Relaxed structures: amorphous Al0.9In0.1O0.91N0.39 on 4H-SiC

The learned potential PET-MAD made the insulator by melting and quenching. DFT then relaxed each cell, the stacks only partly.

A periodic stack with two interfaces, and hydrogen caps where the channel is cut (Al46C120H24In5N23O54Si120), relaxed in r2SCAN:
392
Lattice="9.2284 5.328 0 -9.2284 5.328 0 0 0 45.1103" pbc="T T T"
Si 6.126 5.3 0.041
Si -1.56 7.995 0.042
Si 1.546 2.654 0.062
Si 3.066 5.308 0.074
Si 1.537 7.966 0.06
C -3.062 1.779 0.532
C -0.005 1.752 0.616
C -4.627 4.447 0.606
C -1.528 4.421 0.563
C 1.519 4.444 0.645
C 4.595 4.412 0.641
C -3.079 7.078 0.628
C -0.011 7.095 0.623
C 3.087 7.094 0.624
C 1.52 9.747 0.613
C 7.668 4.435 0.657
C -6.162 7.075 0.665
Si -3.069 1.781 2.478
Si -0.006 1.769 2.506
Si -4.617 4.446 2.495
Si -1.535 4.434 2.488
Si 1.532 4.442 2.527
Si 4.61 4.431 2.526
Si 7.687 4.441 2.529
Si -6.15 7.093 2.526
Si -3.08 7.095 2.51
Si -0.004 7.099 2.52
Si 3.082 7.105 2.518
Si 1.537 9.767 2.512
C -1.538 0.888 3.142
C 1.538 0.888 3.142
C -6.152 3.552 3.142
C -3.076 3.552 3.142
C 0 3.552 3.142
C 3.076 3.552 3.142
C 6.152 3.552 3.142
C -4.614 6.216 3.142
C -1.538 6.216 3.142
C 1.538 6.216 3.142
C 4.614 6.216 3.142
C 0 8.88 3.142
Si -1.538 0.888 5.036
Si 1.538 0.888 5.036
Si -6.152 3.552 5.036
Si -3.076 3.552 5.036
Si 0 3.552 5.036
Si 3.076 3.552 5.036
Si 6.152 3.552 5.036
Si -4.614 6.216 5.036
Si -1.538 6.216 5.036
Si 1.538 6.216 5.036
Si 4.614 6.216 5.036
Si 0 8.88 5.036
C -3.076 1.776 5.666
C 0 1.776 5.666
C 3.076 1.776 5.666
C -7.69 4.44 5.666
C -4.614 4.44 5.666
C -1.538 4.44 5.666
C 1.538 4.44 5.666
C 4.614 4.44 5.666
C 7.69 4.44 5.666
C -3.076 7.104 5.666
C 0 7.104 5.666
C 3.076 7.104 5.666
Si -3.076 1.776 7.554
Si 0 1.776 7.554
Si 3.076 1.776 7.554
Si -7.69 4.44 7.554
Si -4.614 4.44 7.554
Si -1.538 4.44 7.554
Si 1.538 4.44 7.554
Si 4.614 4.44 7.554
Si 7.69 4.44 7.554
Si -3.076 7.104 7.554
Si 0 7.104 7.554
Si 3.076 7.104 7.554
C 0 0 8.178
C -4.614 2.664 8.178
C -1.538 2.664 8.178
C 1.538 2.664 8.178
C 4.614 2.664 8.178
C -6.152 5.328 8.178
C -3.076 5.328 8.178
C 0 5.328 8.178
C 3.076 5.328 8.178
C 6.152 5.328 8.178
C -1.538 7.992 8.178
C 1.538 7.992 8.178
Si 0 0 10.071
Si -4.614 2.664 10.071
Si -1.538 2.664 10.071
Si 1.538 2.664 10.071
Si 4.614 2.664 10.071
Si -6.152 5.328 10.071
Si -3.076 5.328 10.071
Si 0 5.328 10.071
Si 3.076 5.328 10.071
Si 6.152 5.328 10.071
Si -1.538 7.992 10.071
Si 1.538 7.992 10.071
C -3.076 1.776 10.702
C 0 1.776 10.702
C 3.076 1.776 10.702
C -7.69 4.44 10.702
C -4.614 4.44 10.702
C -1.538 4.44 10.702
C 1.538 4.44 10.702
C 4.614 4.44 10.702
C 7.69 4.44 10.702
C -3.076 7.104 10.702
C 0 7.104 10.702
C 3.076 7.104 10.702
H -3.076 1.776 11.772
H 0 1.776 11.772
H 3.076 1.776 11.772
H -7.69 4.44 11.772
H -4.614 4.44 11.772
H -1.538 4.44 11.772
H 1.538 4.44 11.772
H 4.614 4.44 11.772
H 7.69 4.44 11.772
H -3.076 7.104 11.772
H 0 7.104 11.772
H 3.076 7.104 11.772
H -3.076 1.776 15.632
H 0 1.776 15.632
H 3.076 1.776 15.632
H -7.69 4.44 15.632
H -4.614 4.44 15.632
H -1.538 4.44 15.632
H 1.538 4.44 15.632
H 4.614 4.44 15.632
H 7.69 4.44 15.632
H -3.076 7.104 15.632
H 0 7.104 15.632
H 3.076 7.104 15.632
C -3.076 1.776 16.702
C 0 1.776 16.702
C 3.076 1.776 16.702
C -7.69 4.44 16.702
C -4.614 4.44 16.702
C -1.538 4.44 16.702
C 1.538 4.44 16.702
C 4.614 4.44 16.702
C 7.69 4.44 16.702
C -3.076 7.104 16.702
C 0 7.104 16.702
C 3.076 7.104 16.702
Si 0 0 17.333
Si -4.614 2.664 17.333
Si -1.538 2.664 17.333
Si 1.538 2.664 17.333
Si 4.614 2.664 17.333
Si -6.152 5.328 17.333
Si -3.076 5.328 17.333
Si 0 5.328 17.333
Si 3.076 5.328 17.333
Si 6.152 5.328 17.333
Si -1.538 7.992 17.333
Si 1.538 7.992 17.333
C 0 0 19.227
C -4.614 2.664 19.227
C -1.538 2.664 19.227
C 1.538 2.664 19.227
C 4.614 2.664 19.227
C -6.152 5.328 19.227
C -3.076 5.328 19.227
C 0 5.328 19.227
C 3.076 5.328 19.227
C 6.152 5.328 19.227
C -1.538 7.992 19.227
C 1.538 7.992 19.227
Si -3.076 1.776 19.85
Si 0 1.776 19.85
Si 3.076 1.776 19.85
Si -7.69 4.44 19.85
Si -4.614 4.44 19.85
Si -1.538 4.44 19.85
Si 1.538 4.44 19.85
Si 4.614 4.44 19.85
Si 7.69 4.44 19.85
Si -3.076 7.104 19.85
Si 0 7.104 19.85
Si 3.076 7.104 19.85
C -3.076 1.776 21.738
C 0 1.776 21.738
C 3.076 1.776 21.738
C -7.69 4.44 21.738
C -4.614 4.44 21.738
C -1.538 4.44 21.738
C 1.538 4.44 21.738
C 4.614 4.44 21.738
C 7.69 4.44 21.738
C -3.076 7.104 21.738
C 0 7.104 21.738
C 3.076 7.104 21.738
Si -1.538 0.888 22.369
Si 1.538 0.888 22.369
Si -6.152 3.552 22.369
Si -3.076 3.552 22.369
Si 0 3.552 22.369
Si 3.076 3.552 22.369
Si 6.152 3.552 22.369
Si -4.614 6.216 22.369
Si -1.538 6.216 22.369
Si 1.538 6.216 22.369
Si 4.614 6.216 22.369
Si 0 8.88 22.369
C -1.538 0.888 24.262
C 1.538 0.888 24.262
C -6.152 3.552 24.262
C -3.076 3.552 24.262
C 0 3.552 24.262
C 3.076 3.552 24.262
C 6.152 3.552 24.262
C -4.614 6.216 24.262
C -1.538 6.216 24.262
C 1.538 6.216 24.262
C 4.614 6.216 24.262
C 0 8.88 24.262
Si -3.066 1.78 24.893
Si 0.004 1.773 24.896
Si 3.071 1.782 24.893
Si -7.678 4.435 24.882
Si -4.609 4.444 24.911
Si -1.543 4.439 24.886
Si 1.54 4.441 24.902
Si 4.619 4.436 24.87
Si -3.078 7.106 24.901
Si -0.005 7.112 24.916
Si 3.071 7.112 24.903
Si -1.541 9.76 24.884
C 4.632 4.434 26.743
C -3.037 1.797 26.772
C 0.018 1.765 26.781
C 3.06 1.806 26.795
C -7.65 4.444 26.768
C -4.598 4.468 26.817
C -1.539 4.452 26.764
C 1.551 4.461 26.813
C -3.095 7.113 26.793
C -0.023 7.131 26.849
C 3.075 7.131 26.788
C -1.537 9.754 26.755
Si -0.013 5.329 27.348
Si 0.024 10.617 27.33
Si -4.569 2.679 27.44
Si -1.491 2.693 27.4
Si 4.599 2.668 27.372
Si 3.135 5.349 27.358
Si 6.169 5.344 27.352
Si -6.135 5.367 27.375
Si 1.516 2.683 27.507
Si -3.058 5.348 27.474
Si -1.603 8.006 27.499
Si 1.536 8.026 27.47
O -1.23 2.743 29.043
O -0.084 5.272 29.035
O 3.351 5.396 28.996
O 0.027 10.371 28.95
N -4.461 2.612 29.106
O 4.525 2.659 29.097
N 6.114 5.295 29.071
O -6.112 5.535 29.067
O -2.902 5.457 29.082
N 1.539 2.705 29.22
N -1.755 7.988 29.288
N 1.438 8.11 29.253
Al 2.996 1.834 29.838
In -1.393 0.851 29.945
Al 5.863 3.647 29.913
Al -1.508 6.009 30.039
In 1.719 6.161 30.039
Al 4.758 6.302 29.997
In -5.898 3.665 30.096
Al -0.192 8.712 30.092
Al 0.183 3.555 30.244
O -1.403 4.475 31.121
O 3.427 6.905 31.179
O -0.377 6.962 31.251
O 6.242 7.034 31.334
O -0.557 9.936 31.34
N 5.087 4.486 31.421
N 1.286 4.657 31.445
O -0.438 2.037 31.575
O -6.139 6.975 31.61
Al -1.943 3.039 31.929
In 3.139 3.992 32.192
O -5.806 4.093 32.265
Al 5.812 5.775 32.541
Al 0.478 5.978 32.523
Al -0.303 0.493 32.612
Al 3.303 7.631 32.773
Al -6.353 5.709 32.873
O 7.362 5.533 33.497
N 1.679 7.131 33.512
N -8.073 5.349 33.61
N 4.735 6.869 33.645
O -2.222 3.351 33.67
O 0.068 5.281 34.096
O 0.257 2.557 34.233
N 3.07 4.432 34.296
In 0.658 8.684 34.481
Al -0.772 3.856 34.601
N -5.858 6.538 34.599
Al -3.44 2.578 34.745
Al 1.406 1.463 34.814
Al 3.985 3.018 35.037
O 5.521 4.082 35.05
Al 1.74 5.667 34.975
Al 4.433 5.656 35.044
Al 7.052 5.019 35.225
O -4.048 4.008 35.628
Al -5.501 5.084 35.843
O 6.149 6.472 35.768
O 3.189 6.483 36.017
N -0.745 9.466 36.031
O -1.357 4.429 36.21
O -6.971 4.03 36.289
O 0.987 1.331 36.511
O 1.493 4.48 36.544
N 0.541 7.002 36.453
O 3.872 2.99 36.835
Al -2.961 4.96 36.935
O -2.459 6.896 36.931
Al -8.512 4.937 36.95
Al 0.027 5.311 37.043
Al 2.228 7.566 37.007
O -4.683 5.716 37.24
Al -0.929 7.897 37.209
Al -4.092 7.311 37.557
Al 2.655 3.924 37.761
Al 0.44 1.75 38.261
O -2.867 4.448 38.638
N -8.656 5.359 38.642
O -0.281 5.293 38.699
O 2.465 7.525 38.726
O -1.097 2.39 38.925
O 1.622 2.949 38.852
O 3.701 4.756 38.912
N -0.698 8.162 39.129
O -3.761 7.822 39.154
Al -1.204 4.122 39.549
O 5.156 7.322 39.643
Al -3.916 3.769 39.902
Al 1.048 7.558 39.909
Al 3.556 6.301 39.963
Al -0.28 9.918 39.954
Al -2.163 7.536 40.087
Al -2.324 1.709 40.151
Al 4.703 3.767 40.211
Al 1.51 3.177 40.634
O -2.4 3.438 40.91
N 1.94 6.337 40.926
O -4.948 4.577 40.969
O -0.04 3.944 41.055
N 7.856 5.765 41.073
O 0.876 9.057 41.06
O 3.237 3.108 41.189
O 4.581 5.314 41.157
O -1.896 6.143 41.191
O 1.294 1.571 41.419
N -2.954 8.631 41.375
Al -1.414 4.57 42.22
Al -0.245 1.443 42.323
Al 7.377 4.452 42.428
Al 2.852 1.837 42.56
Al 1.632 6.205 42.645
Al -2.956 7.13 42.573
Al -4.664 4.448 42.666
Al 4.499 4.4 42.664
Al 1.412 9.59 42.654
O -1.223 2.73 43.327
N -6.285 5.303 43.288
N -3.041 5.303 43.301
O -4.657 2.855 43.433
O 0.09 5.415 43.397
N -4.695 7.906 43.372
N -0.122 10.5 43.357
O 6.026 5.116 43.497
O 3.049 5.309 43.5
O 1.542 7.909 43.483
O -1.667 8.076 43.507
O 1.616 2.637 43.568
Si -4.617 2.683 45.043
Si -1.483 2.656 45.003
Si -6.188 5.324 45.071
Si -3.072 5.307 45.05
Si 0.001 5.328 45.085
Si -4.64 7.936 45.099
Si -0.036 10.624 45.092

A periodic stack with two interfaces, and hydrogen caps where the channel is cut (Al46C120H24In5N23O54Si120), relaxed in r2SCAN:
392
Lattice="9.2284 5.328 0 -9.2284 5.328 0 0 0 45.2347" pbc="T T T"
Si 4.622 2.71 0.021
Si 1.541 8.008 0.042
Si 1.533 2.662 0.058
Si -0.015 5.331 0.107
Si -3.08 5.352 0.114
Si -1.57 8.022 0.08
C -0.016 1.801 0.645
C -4.608 4.42 0.589
C -7.666 4.474 0.57
C 4.609 4.476 0.578
C 7.689 4.475 0.566
C -6.135 7.11 0.592
C -0.013 7.126 0.629
C 3.071 7.09 0.589
C 6.155 7.082 0.572
C 1.503 4.431 0.681
C -1.551 4.454 0.668
C -3.09 7.132 0.702
Si -0.005 1.78 2.517
Si -4.619 4.43 2.49
Si -1.54 4.436 2.542
Si 1.531 4.437 2.54
Si -7.677 4.452 2.485
Si 4.616 4.451 2.491
Si 7.687 4.452 2.494
Si -6.147 7.097 2.5
Si 0 7.108 2.531
Si 3.081 7.099 2.486
Si 6.149 7.093 2.483
Si -3.082 7.11 2.552
C -1.538 0.888 3.142
C 1.538 0.888 3.142
C -6.152 3.552 3.142
C -3.076 3.552 3.142
C 0 3.552 3.142
C 3.076 3.552 3.142
C 6.152 3.552 3.142
C -4.614 6.216 3.142
C -1.538 6.216 3.142
C 1.538 6.216 3.142
C 4.614 6.216 3.142
C 0 8.88 3.142
Si -1.538 0.888 5.036
Si 1.538 0.888 5.036
Si -6.152 3.552 5.036
Si -3.076 3.552 5.036
Si 0 3.552 5.036
Si 3.076 3.552 5.036
Si 6.152 3.552 5.036
Si -4.614 6.216 5.036
Si -1.538 6.216 5.036
Si 1.538 6.216 5.036
Si 4.614 6.216 5.036
Si 0 8.88 5.036
C -3.076 1.776 5.666
C 0 1.776 5.666
C 3.076 1.776 5.666
C -7.69 4.44 5.666
C -4.614 4.44 5.666
C -1.538 4.44 5.666
C 1.538 4.44 5.666
C 4.614 4.44 5.666
C 7.69 4.44 5.666
C -3.076 7.104 5.666
C 0 7.104 5.666
C 3.076 7.104 5.666
Si -3.076 1.776 7.554
Si 0 1.776 7.554
Si 3.076 1.776 7.554
Si -7.69 4.44 7.554
Si -4.614 4.44 7.554
Si -1.538 4.44 7.554
Si 1.538 4.44 7.554
Si 4.614 4.44 7.554
Si 7.69 4.44 7.554
Si -3.076 7.104 7.554
Si 0 7.104 7.554
Si 3.076 7.104 7.554
C 0 0 8.178
C -4.614 2.664 8.178
C -1.538 2.664 8.178
C 1.538 2.664 8.178
C 4.614 2.664 8.178
C -6.152 5.328 8.178
C -3.076 5.328 8.178
C 0 5.328 8.178
C 3.076 5.328 8.178
C 6.152 5.328 8.178
C -1.538 7.992 8.178
C 1.538 7.992 8.178
Si 0 0 10.071
Si -4.614 2.664 10.071
Si -1.538 2.664 10.071
Si 1.538 2.664 10.071
Si 4.614 2.664 10.071
Si -6.152 5.328 10.071
Si -3.076 5.328 10.071
Si 0 5.328 10.071
Si 3.076 5.328 10.071
Si 6.152 5.328 10.071
Si -1.538 7.992 10.071
Si 1.538 7.992 10.071
C -3.076 1.776 10.702
C 0 1.776 10.702
C 3.076 1.776 10.702
C -7.69 4.44 10.702
C -4.614 4.44 10.702
C -1.538 4.44 10.702
C 1.538 4.44 10.702
C 4.614 4.44 10.702
C 7.69 4.44 10.702
C -3.076 7.104 10.702
C 0 7.104 10.702
C 3.076 7.104 10.702
H -3.076 1.776 11.772
H 0 1.776 11.772
H 3.076 1.776 11.772
H -7.69 4.44 11.772
H -4.614 4.44 11.772
H -1.538 4.44 11.772
H 1.538 4.44 11.772
H 4.614 4.44 11.772
H 7.69 4.44 11.772
H -3.076 7.104 11.772
H 0 7.104 11.772
H 3.076 7.104 11.772
H -3.076 1.776 15.632
H 0 1.776 15.632
H 3.076 1.776 15.632
H -7.69 4.44 15.632
H -4.614 4.44 15.632
H -1.538 4.44 15.632
H 1.538 4.44 15.632
H 4.614 4.44 15.632
H 7.69 4.44 15.632
H -3.076 7.104 15.632
H 0 7.104 15.632
H 3.076 7.104 15.632
C -3.076 1.776 16.702
C 0 1.776 16.702
C 3.076 1.776 16.702
C -7.69 4.44 16.702
C -4.614 4.44 16.702
C -1.538 4.44 16.702
C 1.538 4.44 16.702
C 4.614 4.44 16.702
C 7.69 4.44 16.702
C -3.076 7.104 16.702
C 0 7.104 16.702
C 3.076 7.104 16.702
Si 0 0 17.333
Si -4.614 2.664 17.333
Si -1.538 2.664 17.333
Si 1.538 2.664 17.333
Si 4.614 2.664 17.333
Si -6.152 5.328 17.333
Si -3.076 5.328 17.333
Si 0 5.328 17.333
Si 3.076 5.328 17.333
Si 6.152 5.328 17.333
Si -1.538 7.992 17.333
Si 1.538 7.992 17.333
C 0 0 19.227
C -4.614 2.664 19.227
C -1.538 2.664 19.227
C 1.538 2.664 19.227
C 4.614 2.664 19.227
C -6.152 5.328 19.227
C -3.076 5.328 19.227
C 0 5.328 19.227
C 3.076 5.328 19.227
C 6.152 5.328 19.227
C -1.538 7.992 19.227
C 1.538 7.992 19.227
Si -3.076 1.776 19.85
Si 0 1.776 19.85
Si 3.076 1.776 19.85
Si -7.69 4.44 19.85
Si -4.614 4.44 19.85
Si -1.538 4.44 19.85
Si 1.538 4.44 19.85
Si 4.614 4.44 19.85
Si 7.69 4.44 19.85
Si -3.076 7.104 19.85
Si 0 7.104 19.85
Si 3.076 7.104 19.85
C -3.076 1.776 21.738
C 0 1.776 21.738
C 3.076 1.776 21.738
C -7.69 4.44 21.738
C -4.614 4.44 21.738
C -1.538 4.44 21.738
C 1.538 4.44 21.738
C 4.614 4.44 21.738
C 7.69 4.44 21.738
C -3.076 7.104 21.738
C 0 7.104 21.738
C 3.076 7.104 21.738
Si -1.538 0.888 22.369
Si 1.538 0.888 22.369
Si -6.152 3.552 22.369
Si -3.076 3.552 22.369
Si 0 3.552 22.369
Si 3.076 3.552 22.369
Si 6.152 3.552 22.369
Si -4.614 6.216 22.369
Si -1.538 6.216 22.369
Si 1.538 6.216 22.369
Si 4.614 6.216 22.369
Si 0 8.88 22.369
C -1.538 0.888 24.262
C 1.538 0.888 24.262
C -6.152 3.552 24.262
C -3.076 3.552 24.262
C 0 3.552 24.262
C 3.076 3.552 24.262
C 6.152 3.552 24.262
C -4.614 6.216 24.262
C -1.538 6.216 24.262
C 1.538 6.216 24.262
C 4.614 6.216 24.262
C 0 8.88 24.262
Si 0.001 1.768 24.861
Si -4.606 4.437 24.867
Si -1.531 4.442 24.888
Si 1.539 4.441 24.89
Si 4.609 4.432 24.915
Si -6.146 7.1 24.902
Si -3.068 7.111 24.942
Si 0.009 7.106 24.899
Si 3.071 7.096 24.891
Si 6.143 7.091 24.861
Si -1.539 9.765 24.92
Si 1.534 9.767 24.899
C -0.004 1.747 26.709
C -4.585 4.42 26.748
C 6.124 7.06 26.744
C -1.518 4.43 26.768
C 1.545 4.427 26.762
C 4.591 4.421 26.828
C -6.142 7.08 26.815
C 0.042 7.114 26.775
C 3.075 7.088 26.791
C -1.536 9.765 26.845
C 1.542 9.764 26.807
C -3.051 7.117 26.873
Si -1.538 2.621 27.285
Si 1.507 2.636 27.342
Si -6.121 5.292 27.329
Si 4.611 7.972 27.312
Si -3.046 5.314 27.414
Si 6.126 5.28 27.398
Si 0.034 5.352 27.412
Si 1.564 7.992 27.44
Si 0.004 0.02 27.462
Si 4.602 2.663 27.542
Si 3.04 5.309 27.468
Si -1.449 7.99 27.515
O -1.68 2.421 28.879
O 1.337 2.602 28.948
O -5.904 5.123 29.013
O 4.634 7.954 29.048
O 0.042 0.09 29.072
O -3.029 5.242 29.051
O 2.958 5.338 29.095
N 0.058 5.415 29.127
O 5.958 5.379 29.127
O -1.118 8.023 29.097
O 1.765 8.078 29.117
N 4.482 2.706 29.266
Al -3.08 1.783 29.645
Al -6.004 3.496 29.882
Al 0.491 3.778 29.861
Al -1.578 5.28 30.001
Al -5.41 6.527 30.05
Al 5.044 4.19 30.302
Al 0.015 7.485 30.436
Al -8.791 5.425 30.729
O -0.994 3.819 30.779
Al 2.411 5.477 30.786
O -7.032 6.161 30.995
O 1.659 3.798 31.232
O -1.535 6.578 31.171
O -2.897 1.979 31.339
O 0.409 9.09 31.328
N 4.08 5.33 31.536
O -4.534 6.103 31.563
O 5.761 3.336 31.717
N -5.869 3.654 31.73
N 1.336 6.679 31.736
Al -3.038 7.01 31.927
Al 1.559 2.206 32.024
Al -1.428 2.705 32.024
N -0.117 1.317 32.112
Al -6.044 5.467 32.539
In 4.567 7.229 32.459
Al 1.718 8.456 32.54
In 3.956 3.752 33.056
N 2.787 1.869 33.367
N -1.603 3.815 33.39
Al 1.486 5.963 33.495
Al -0.133 0.221 33.722
O -2.704 6.817 33.678
N -7.765 4.524 33.88
O 7.596 4.531 34.047
O 2.687 7.308 33.965
Al -1.708 5.368 34.23
N 2.271 4.549 34.337
O -0.106 6.307 34.287
N 5.646 7.142 34.477
Al -2.565 8.342 34.592
Al -1.995 2.896 34.879
N 5.128 4.006 34.926
Al 6.278 5.479 34.926
In 1.418 2.686 34.969
N -0.46 1.654 35.161
Al 3.979 7.549 35.236
Al -7.244 4.201 35.725
Al 3.507 4.464 35.756
N -2.186 4.548 35.936
Al -0.095 7.018 35.857
N -5.432 3.84 36.048
O -1.763 7.653 36.043
O 3.666 6.159 36.368
O 7.122 5.458 36.497
O 0.983 8.157 36.599
O -7.87 5.606 36.721
Al -0.398 0.639 36.754
Al -3.906 4.605 36.772
N 2.505 3.36 36.953
O 0.265 5.698 36.996
O -4.142 6.356 37.217
Al -2.731 7.427 37.593
Al -1.389 4.775 37.702
In -6.184 6.775 37.765
Al 1.395 4.563 37.895
Al 3.665 6.755 38.026
Al 6.52 5.196 38.146
O 5.984 3.592 38.244
O -2.98 3.977 38.313
O -0.104 3.631 38.354
O 5.408 6.502 38.432
Al 0.543 7.215 38.366
O 8.263 5.723 38.627
N -1.419 6.56 38.67
N 2.113 6.09 38.83
O 3.809 8.283 38.955
O 0.672 8.805 39.261
Al -3.643 2.717 39.389
O -6.339 5.59 39.363
Al -6.772 3.949 39.684
In -0.526 2.229 39.896
Al -0.467 9.938 40.136
Al -1.887 6.612 40.452
Al 2.834 6.397 40.616
O 0.439 0.542 40.944
N -2.632 2.382 40.907
O 4.412 5.937 41.05
O -1.919 9.54 40.983
N 2.446 8.246 41.21
O -1.86 5.127 41.464
N 0.212 3.144 41.638
O 1.518 5.742 41.566
O -3.27 7.227 41.568
O -0.608 7.262 41.551
Al -1.603 3.475 42.012
Al 1.043 7.389 42.063
Al 5.469 6.684 42.211
Al -2.75 8.915 42.413
Al 0.61 1.492 42.489
Al 1.308 4.361 42.689
Al -6.034 3.531 42.783
Al -4.393 6.409 42.826
Al -1.494 6.267 42.854
N -5.859 5.338 43.33
O 6.118 5.224 43.377
N 4.604 7.852 43.398
O 0.067 0.241 43.585
O 1.5 2.677 43.638
O -1.645 2.796 43.621
O 2.734 5.021 43.625
O -4.439 8.009 43.604
O -1.686 7.958 43.649
O 1.586 8.078 43.616
O -0.092 5.377 43.65
O -2.989 5.582 43.69
Si 6.14 5.332 45.115
Si -6.095 5.351 45.092
Si 4.637 7.948 45.103
Si 0.019 0.054 45.189
Si -1.559 2.689 45.23
Si 3.01 5.291 45.182
